Relaxed surfaces of MnMoO4 (P2/c)

Miller indices refer to the conventional cell with roughly a = 4.7 Å, b = 5.7 Å, c = 5.0 Å, beta = 90.6°. A slab's termination, or an adsorbate's site, needn't be the most stable one. Unless it was free, the lattice is the bulk crystal's, which may come from another functional.

A (010) slab with CH3 added as an adsorbate (CH3Mn8Mo8O32, net moment 1 μB), relaxed in r2SCAN+U with the first 16 atoms held:
52
Lattice="4.9584 0 0 0.1037 9.6055 0 0 0 24.6769" pbc="T T F"
O 4.602 1.283 6.022
O 2.869 3.534 6.024
O 4.653 6.087 6.024
O 2.92 8.338 6.023
Mn 1.23 0.008 6.568
Mn 1.282 4.811 6.566
Mo 3.737 2.409 7.068
Mo 3.787 7.213 7.068
O 2.267 1.358 7.621
O 0.248 3.458 7.621
O 2.317 6.161 7.622
O 0.298 8.262 7.622
O 4.727 1.378 8.785
O 2.746 3.438 8.787
O 4.779 6.18 8.787
O 2.798 8.24 8.787
Mo 1.259 2.406 9.298
Mo 1.306 7.217 9.296
Mn 3.706 0.013 10.002
Mn 3.766 4.804 9.982
O 1.986 1.208 10.395
O 0.53 3.615 10.379
O 2.047 6.012 10.381
O 0.566 8.412 10.382
O 4.462 1.207 11.795
O 3.029 3.62 11.792
O 4.522 6.019 11.781
O 3.031 8.417 11.789
Mn 1.308 4.834 12.132
Mn 1.213 0.022 12.212
Mo 3.718 2.4 12.904
Mo 3.765 7.205 12.865
O 2.263 1.364 13.426
O 0.336 3.458 13.369
O 2.286 6.181 13.384
O 0.286 8.246 13.389
O 4.757 1.364 14.494
O 2.883 3.458 14.532
O 2.735 8.278 14.541
O 4.777 6.172 14.551
Mo 1.176 2.611 14.986
Mo 1.274 7.238 15.102
Mn 3.69 0.059 15.513
Mn 3.711 4.865 15.632
O 0.394 8.355 16.145
O 0.438 3.651 16.175
O 2.146 6.128 16.165
O 2.225 1.369 16.303
C 1.75 1.139 17.632
H 1.207 0.194 17.702
H 1.095 1.955 17.947
H 2.605 1.108 18.317

A (010) slab with CH3 added as an adsorbate (CH3Mn8Mo8O32, net moment 1 μB), relaxed in r2SCAN+U with the first 16 atoms held:
52
Lattice="4.9584 0 0 0.1037 9.6055 0 0 0 24.6769" pbc="T T F"
O 4.602 1.283 6.022
O 2.869 3.534 6.024
O 4.653 6.087 6.024
O 2.92 8.338 6.023
Mn 1.23 0.008 6.568
Mn 1.282 4.811 6.566
Mo 3.737 2.409 7.068
Mo 3.787 7.213 7.068
O 2.267 1.358 7.621
O 0.248 3.458 7.621
O 2.317 6.161 7.622
O 0.298 8.262 7.622
O 4.727 1.378 8.785
O 2.746 3.438 8.787
O 4.779 6.18 8.787
O 2.798 8.24 8.787
Mo 1.258 2.407 9.298
Mo 1.306 7.213 9.297
Mn 3.707 0.009 9.99
Mn 3.761 4.804 9.992
O 1.992 1.208 10.387
O 0.526 3.615 10.381
O 2.046 6.011 10.384
O 0.571 8.413 10.385
O 4.48 1.219 11.759
O 3.008 3.612 11.805
O 4.52 6.021 11.788
O 3.042 8.418 11.797
Mn 1.219 0.008 12.199
Mn 1.294 4.823 12.155
Mo 3.731 2.378 12.882
Mo 3.767 7.203 12.878
O 2.268 1.362 13.41
O 0.265 3.499 13.388
O 2.283 6.192 13.392
O 0.287 8.258 13.399
O 4.717 1.394 14.489
O 2.749 3.491 14.537
O 4.757 6.196 14.568
O 2.723 8.292 14.557
Mo 1.184 2.594 15.017
Mo 1.261 7.26 15.12
Mn 3.685 0.063 15.527
Mn 3.715 4.863 15.639
O 0.219 3.517 16.21
O 2.12 6.122 16.164
O 0.394 8.38 16.168
O 2.18 1.384 16.339
C 2.477 1.861 17.652
H 3.435 2.394 17.661
H 1.687 2.538 17.986
H 2.528 1.015 18.344

A (010) slab with CH3 added as an adsorbate (CH3Mn8Mo8O32, net moment 1 μB), relaxed in r2SCAN+U with the first 16 atoms held:
52
Lattice="4.9584 0 0 0.1037 9.6055 0 0 0 24.6769" pbc="T T F"
O 4.602 1.283 6.022
O 2.869 3.534 6.024
O 4.653 6.087 6.024
O 2.92 8.338 6.023
Mn 1.23 0.008 6.568
Mn 1.282 4.811 6.566
Mo 3.737 2.409 7.068
Mo 3.787 7.213 7.068
O 2.267 1.358 7.621
O 0.248 3.458 7.621
O 2.317 6.161 7.622
O 0.298 8.262 7.622
O 4.727 1.378 8.785
O 2.746 3.438 8.787
O 4.779 6.18 8.787
O 2.798 8.24 8.787
Mo 1.258 2.407 9.297
Mo 1.307 7.212 9.296
Mn 3.707 0.013 9.992
Mn 3.766 4.802 9.99
O 1.987 1.207 10.389
O 0.534 3.617 10.382
O 2.048 6.013 10.384
O 0.57 8.412 10.382
O 4.456 1.207 11.778
O 3.028 3.621 11.796
O 4.522 6.017 11.788
O 3.035 8.413 11.789
Mn 1.307 4.826 12.148
Mn 1.207 0.01 12.187
Mo 3.698 2.377 12.897
Mo 3.771 7.207 12.869
O 2.24 1.361 13.412
O 0.31 3.47 13.376
O 2.293 6.186 13.397
O 0.299 8.247 13.387
O 4.72 1.381 14.478
O 2.834 3.456 14.522
O 2.739 8.293 14.547
O 4.771 6.19 14.567
Mo 1.141 2.628 14.993
Mo 1.269 7.27 15.106
Mn 3.677 0.088 15.538
Mn 3.673 4.88 15.599
O 0.396 8.392 16.146
O 0.324 3.611 16.18
O 2.123 6.143 16.171
O 2.228 1.401 16.323
H 1.147 0.311 17.736
C 1.785 1.196 17.664
H 1.235 2.07 18.02
H 2.651 1.054 18.319

A (010) slab with CH3 added as an adsorbate (CH3Mn8Mo8O32, net moment 1 μB), relaxed in r2SCAN+U with the first 16 atoms held:
52
Lattice="4.9584 0 0 0.1037 9.6055 0 0 0 24.6769" pbc="T T F"
O 4.602 1.283 6.022
O 2.869 3.534 6.024
O 4.653 6.087 6.024
O 2.92 8.338 6.023
Mn 1.23 0.008 6.568
Mn 1.282 4.811 6.566
Mo 3.737 2.409 7.068
Mo 3.787 7.213 7.068
O 2.267 1.358 7.621
O 0.248 3.458 7.621
O 2.317 6.161 7.622
O 0.298 8.262 7.622
O 4.727 1.378 8.785
O 2.746 3.438 8.787
O 4.779 6.18 8.787
O 2.798 8.24 8.787
Mo 1.259 2.405 9.297
Mo 1.307 7.214 9.295
Mn 3.708 0.012 10.001
Mn 3.766 4.801 9.985
O 1.989 1.207 10.391
O 0.531 3.613 10.382
O 2.048 6.01 10.381
O 0.569 8.412 10.383
O 4.466 1.204 11.797
O 3.026 3.614 11.792
O 4.52 6.01 11.781
O 3.032 8.408 11.788
Mn 1.304 4.825 12.138
Mn 1.21 0.011 12.201
Mo 3.709 2.392 12.904
Mo 3.768 7.199 12.866
O 2.257 1.357 13.416
O 0.327 3.455 13.375
O 2.292 6.171 13.391
O 0.292 8.237 13.384
O 4.751 1.351 14.499
O 2.876 3.441 14.536
O 2.732 8.276 14.534
O 4.779 6.169 14.555
Mo 1.162 2.603 14.988
Mo 1.271 7.24 15.104
Mn 3.678 0.051 15.524
Mn 3.702 4.862 15.619
O 0.387 8.355 16.147
O 0.444 3.654 16.18
O 2.147 6.133 16.168
O 2.205 1.354 16.307
H 0.85 0.469 17.626
C 1.701 1.155 17.625
H 1.4 2.113 18.057
H 2.481 0.718 18.257

A (010) slab with CH3 added as an adsorbate (CH3Mn8Mo8O32, net moment 1 μB), relaxed in r2SCAN+U with the first 16 atoms held:
52
Lattice="4.9584 0 0 0.1037 9.6055 0 0 0 24.6769" pbc="T T F"
O 4.602 1.283 6.022
O 2.869 3.534 6.024
O 4.653 6.087 6.024
O 2.92 8.338 6.023
Mn 1.23 0.008 6.568
Mn 1.282 4.811 6.566
Mo 3.737 2.409 7.068
Mo 3.787 7.213 7.068
O 2.267 1.358 7.621
O 0.248 3.458 7.621
O 2.317 6.161 7.622
O 0.298 8.262 7.622
O 4.727 1.378 8.785
O 2.746 3.438 8.787
O 4.779 6.18 8.787
O 2.798 8.24 8.787
Mo 1.258 2.407 9.297
Mo 1.307 7.212 9.296
Mn 3.707 0.008 9.986
Mn 3.764 4.801 9.989
O 1.988 1.207 10.388
O 0.532 3.615 10.384
O 2.047 6.012 10.385
O 0.573 8.412 10.385
O 4.469 1.215 11.762
O 3.019 3.619 11.802
O 4.522 6.023 11.784
O 3.043 8.421 11.798
Mn 1.215 0.011 12.194
Mn 1.302 4.829 12.154
Mo 3.72 2.377 12.888
Mo 3.771 7.204 12.876
O 2.252 1.368 13.408
O 0.286 3.494 13.382
O 2.29 6.19 13.395
O 0.299 8.255 13.394
O 4.714 1.389 14.477
O 2.787 3.472 14.531
O 4.758 6.202 14.564
O 2.732 8.294 14.555
Mo 1.165 2.614 15.003
Mo 1.262 7.273 15.114
Mn 3.679 0.08 15.53
Mn 3.691 4.879 15.612
O 0.241 3.54 16.197
O 2.114 6.128 16.162
O 0.396 8.393 16.159
O 2.18 1.391 16.332
C 2.531 1.898 17.618
H 3.424 2.532 17.565
H 1.707 2.483 18.034
H 2.737 1.063 18.295
